Relaxed crystal structures

CaAuN (F-43m), relaxed in r2SCAN:
{"group": "F-43m", "cell": {"a": 5.83}, "sites": [["Ca", "4b", 0.5, 0.5, 0.5], ["Au", "4a", 0, 0, 0], ["N", "4c", 0.25, 0.25, 0.25]]}

MgAuN (F-43m), relaxed in r2SCAN:
{"group": "F-43m", "cell": {"a": 5.54}, "sites": [["Mg", "4b", 0.5, 0.5, 0.5], ["Au", "4a", 0, 0, 0], ["N", "4c", 0.25, 0.25, 0.25]]}

SrAuN (F-43m), relaxed in r2SCAN:
{"group": "F-43m", "cell": {"a": 6.106}, "sites": [["Sr", "4b", 0.5, 0.5, 0.5], ["Au", "4a", 0, 0, 0], ["N", "4c", 0.25, 0.25, 0.25]]}

MgAuP (F-43m), relaxed in r2SCAN:
{"group": "F-43m", "cell": {"a": 6.082}, "sites": [["Mg", "4b", 0.5, 0.5, 0.5], ["Au", "4c", 0.25, 0.25, 0.25], ["P", "4a", 0, 0, 0]]}
